Relaxed surfaces of CaGa2N2 (P-6m2)

Miller indices refer to the conventional cell with roughly a = 3.2 Å, c = 7.6 Å. A slab's termination, or an adsorbate's site, needn't be the most stable one. Unless it was free, the lattice is the bulk crystal's, which may come from another functional.

A (10-10) slab (6 Ca, 12 Ga and 12 N atoms), relaxed in r2SCAN with the first 13 atoms held:
30
Lattice="3.1837 0 0 0 7.4902 0 0 0 30.6438" pbc="T T F"
Ga 1.592 2.52 12.105
Ga 1.592 4.97 12.105
Ca 0 0 13.024
N 1.592 1.627 13.943
N 1.592 5.863 13.943
Ga 0 2.52 14.862
Ga 0 4.97 14.862
Ca 1.592 0 15.781
N 0 1.627 16.7
N 0 5.863 16.7
Ga 1.592 2.52 17.619
Ga 1.592 4.97 17.619
Ca 0 0 18.539
Ca 0 0 7.528
N 1.592 1.526 8.457
N 1.592 5.964 8.457
Ga 0 2.459 9.222
Ga 0 5.031 9.222
Ca 1.592 0 10.307
N 0 1.657 11.207
N 0 5.834 11.207
N 1.592 1.605 19.484
N 1.592 5.886 19.484
Ga 0 2.531 20.289
Ga 0 4.959 20.289
Ca 1.592 0 21.506
N 0 1.681 22.234
N 0 5.809 22.234
Ga 1.592 2.576 22.84
Ga 1.592 4.914 22.84

A (0001) slab (4 Ca, 8 Ga and 8 N atoms), relaxed in r2SCAN:
20
Lattice="3.1837 0 0 0 5.5143 0 0 0 30.0003" pbc="T T F"
Ca 0 0.07 7.829
N 1.592 4.638 9.149
N 0 1.789 9.258
Ga 0 3.608 9.944
Ga 1.592 0.97 10.099
Ga 0 3.674 12.445
Ga 1.592 0.903 12.515
N 0 1.833 13.384
N 1.592 4.58 13.374
Ca 1.592 2.748 14.992
Ca 0 5.505 15.009
N 0 1.823 16.627
N 1.592 4.591 16.617
Ga 0 3.66 17.486
Ga 1.592 0.917 17.555
Ga 0 3.727 19.901
Ga 1.592 0.851 20.056
N 1.592 4.546 20.742
N 0 1.881 20.851
Ca 1.592 2.827 22.171

A (11-20) slab (7 Ca, 14 Ga and 14 N atoms), relaxed in r2SCAN:
35
Lattice="5.5143 0 0 0 7.4902 0 0 0 24.571" pbc="T T F"
Ca 0.369 0 7.149
N 1.854 1.594 7.62
N 1.854 5.896 7.62
Ga 3.438 2.544 7.769
Ga 3.438 4.946 7.769
N 4.616 1.638 9.047
N 4.616 5.852 9.047
Ca 2.835 0 9.052
Ga 0.897 2.523 9.085
Ga 0.897 4.968 9.085
Ca 0.043 0 10.63
N 1.838 1.632 10.713
Ga 3.647 2.515 10.735
Ga 3.647 4.975 10.735
N 1.838 5.858 10.713
Ca 2.76 0 12.285
N 4.603 1.625 12.285
Ga 0.926 2.521 12.285
Ga 0.926 4.969 12.285
N 4.603 5.865 12.285
Ga 3.647 2.515 13.836
Ga 3.647 4.975 13.836
Ca 0.043 0 13.941
N 1.838 1.632 13.858
N 1.838 5.858 13.858
Ca 2.835 0 15.519
N 4.616 1.638 15.524
Ga 0.897 2.523 15.486
Ga 0.897 4.968 15.486
N 4.616 5.852 15.524
Ga 3.438 2.544 16.802
Ga 3.438 4.946 16.802
N 1.854 1.594 16.951
N 1.854 5.896 16.951
Ca 0.369 0 17.422

A (21-30) slab (10 Ca, 20 Ga and 20 N atoms), relaxed in r2SCAN with the first 20 atoms held:
50
Lattice="7.4902 0 0 0 8.4232 0 0 0 25.0936" pbc="T T F"
Ca 0 0.602 10.636
N 1.627 7.22 10.984
N 5.863 7.22 10.984
Ga 2.52 5.415 11.331
Ga 4.97 5.415 11.331
Ca 0 3.61 11.678
N 1.627 1.805 12.026
N 5.863 1.805 12.026
Ga 2.52 0 12.373
Ga 4.97 0 12.373
Ca 0 6.618 12.72
N 1.627 4.813 13.068
N 5.863 4.813 13.068
Ga 2.52 3.008 13.415
Ga 4.97 3.008 13.415
Ca 0 1.203 13.763
N 1.627 7.822 14.11
N 5.863 7.822 14.11
Ga 2.52 6.017 14.457
Ga 4.97 6.017 14.457
Ca 0 8.169 7.357
N 1.586 6.674 7.96
N 5.904 6.674 7.96
Ca 0 2.881 8.433
Ga 2.547 5.177 8.408
Ga 4.943 5.177 8.408
N 1.515 1.222 8.903
N 5.975 1.222 8.903
Ga 2.507 7.962 9.164
Ga 4.983 7.962 9.164
Ca 0 6.017 9.562
N 1.632 4.2 9.893
N 5.858 4.2 9.893
Ga 2.516 2.379 10.133
Ga 4.974 2.379 10.133
Ca 0 4.175 14.943
N 1.589 2.389 15.279
N 5.901 2.389 15.279
Ga 2.512 0.579 15.519
Ga 4.979 0.579 15.519
Ca 0 7.103 15.957
N 1.69 5.364 16.248
N 5.8 5.364 16.248
Ga 2.561 3.672 16.289
Ga 4.929 3.672 16.289
N 1.607 8.335 17.154
N 5.883 8.335 17.154
Ca 0 1.448 17.334
Ga 2.537 6.758 17.358
Ga 4.953 6.758 17.358
